Relaxed crystal structures

VTcF6 (R-3), relaxed in HSE06:
{"group": "R-3", "cell": {"a": 5.45, "c": 13.815}, "sites": [["V", "3a", 0, 0, 0], ["Tc", "3b", 0, 0, 0.5], ["F", "18f", 0.0959, 0.344, 0.0859]]}

CuVF7 (Cmcm), relaxed in r2SCAN+U:
{"group": "Cmcm", "cell": {"a": 6.067, "b": 11.124, "c": 7.396}, "sites": [["Cu", "4c", 0, 0.9909, 0.25], ["V", "4c", 0, 0.2763, 0.25], ["F", "4a", 0, 0, 0], ["F", "8g", 0.1969, 0.156, 0.25], ["F", "8g", 0.2213, 0.3872, 0.25], ["F", "8f", 0, 0.2827, 0.0147]]}

CsVF3 (P63/mmc), relaxed in PBE+U:
{"group": "P6_3/mmc", "cell": {"a": 6.439, "c": 5.528}, "sites": [["Cs", "2d", "1/3", "2/3", 0.75], ["V", "2a", 0, 0, 0], ["F", "6h", 0.143, 0.286, 0.25]]}
